Relaxed crystal structures

Ti2Nb3N6 (P63/mcm), relaxed in r2SCAN:
{"group": "P6_3/mcm", "cell": {"a": 5.178, "c": 10.125}, "sites": [["Nb", "6g", 0.3196, 0, 0.25], ["Ti", "4d", "1/3", "2/3", 0], ["N", "12k", 0.6499, 0, 0.1206]]}

Ti2Au3N (P-3m1), relaxed in r2SCAN:
{"group": "P-3m1", "cell": {"a": 3.041, "c": 11.145}, "sites": [["N", "1a", 0, 0, 0], ["Ti", "2d", "1/3", "2/3", 0.1005], ["Au", "2d", "2/3", "1/3", 0.292], ["Au", "1b", 0, 0, 0.5]]}

Ti3Au4N2 (P-3m1), relaxed in PBEsol:
{"group": "P-3m1", "cell": {"a": 3.004, "c": 15.712}, "sites": [["Ti", "1a", 0, 0, 0], ["N", "2d", "1/3", "2/3", 0.0793], ["Ti", "2d", "2/3", "1/3", 0.1458], ["Au", "2c", 0, 0, 0.2826], ["Au", "2d", "1/3", "2/3", 0.4283]]}

TiW2N5 (Cmcm), relaxed in r2SCAN:
{"group": "Cmcm", "cell": {"a": 3.794, "b": 9.976, "c": 10.043}, "sites": [["Ti", "4c", 0, 0.2098, 0.25], ["W", "8f", 0, 0.1276, 0.5653], ["N", "4c", 0, 0.7772, 0.25], ["N", "8f", 0, 0.0475, 0.1228], ["N", "8f", 0, 0.3164, 0.0662]]}

Ti4Au6N3 (R-3m), relaxed in r2SCAN:
{"group": "R-3m", "cell": {"a": 2.997, "c": 69.289}, "sites": [["N", "3a", 0, 0, 0], ["Ti", "6c", 0, 0, 0.6847], ["N", "6c", 0, 0, 0.3689], ["Ti", "6c", 0, 0, 0.0516], ["Au", "6c", 0, 0, 0.7497], ["Au", "6c", 0, 0, 0.4503], ["Au", "6c", 0, 0, 0.1502]]}

Ti2V2Au6N3 (R-3m), relaxed in r2SCAN:
{"group": "R-3m", "cell": {"a": 2.97, "c": 69.148}, "sites": [["N", "3a", 0, 0, 0], ["Ti", "6c", 0, 0, 0.685], ["N", "6c", 0, 0, 0.3689], ["V", "6c", 0, 0, 0.0507], ["Au", "6c", 0, 0, 0.7488], ["Au", "6c", 0, 0, 0.4496], ["Au", "6c", 0, 0, 0.1499]]}

Ti2Mo2Au6N3 (R-3m), relaxed in r2SCAN:
{"group": "R-3m", "cell": {"a": 2.951, "c": 71.185}, "sites": [["N", "3a", 0, 0, 0], ["Ti", "6c", 0, 0, 0.3503], ["N", "6c", 0, 0, 0.7017], ["Mo", "6c", 0, 0, 0.0527], ["Au", "6c", 0, 0, 0.7509], ["Au", "6c", 0, 0, 0.4505], ["Au", "6c", 0, 0, 0.1502]]}

Ti4Au8N3 (P-3m1), relaxed in r2SCAN:
{"group": "P-3m1", "cell": {"a": 2.988, "c": 27.812}, "sites": [["N", "1a", 0, 0, 0], ["Ti", "2d", "1/3", "2/3", 0.045], ["N", "2d", "2/3", "1/3", 0.0886], ["Ti", "2c", 0, 0, 0.1291], ["Au", "2d", "1/3", "2/3", 0.2075], ["Au", "2d", "2/3", "1/3", 0.2925], ["Au", "2c", 0, 0, 0.3758], ["Au", "2d", "1/3", "2/3", 0.4586]]}

Ti4Au6N3 (R-3m), relaxed in r2SCAN:
{"group": "R-3m", "cell": {"a": 3.002, "c": 138.111}, "sites": [["Au", "3a", 0, 0, 0], ["Au", "6c", 0, 0, 0.3504], ["Ti", "6c", 0, 0, 0.6994], ["N", "6c", 0, 0, 0.0408], ["Ti", "6c", 0, 0, 0.3829], ["N", "6c", 0, 0, 0.7253], ["Ti", "6c", 0, 0, 0.0676], ["N", "6c", 0, 0, 0.4097], ["Ti", "6c", 0, 0, 0.7512], ["Au", "6c", 0, 0, 0.1002], ["Au", "6c", 0, 0, 0.4505], ["Au", "6c", 0, 0, 0.8004], ["Au", "6c", 0, 0, 0.1502], ["Au", "3b", 0, 0, 0.5]]}

Ti4Au6N3 (P4/mmm), relaxed in r2SCAN:
{"group": "P4/mmm", "cell": {"a": 2.916, "c": 22.13}, "sites": [["Ti", "1a", 0, 0, 0], ["N", "1c", 0.5, 0.5, 0], ["Ti", "2h", 0.5, 0.5, 0.0973], ["N", "2g", 0, 0, 0.0956], ["Au", "2h", 0.5, 0.5, 0.2223], ["Au", "2g", 0, 0, 0.3186], ["Au", "2h", 0.5, 0.5, 0.4149], ["Ti", "1b", 0, 0, 0.5]]}
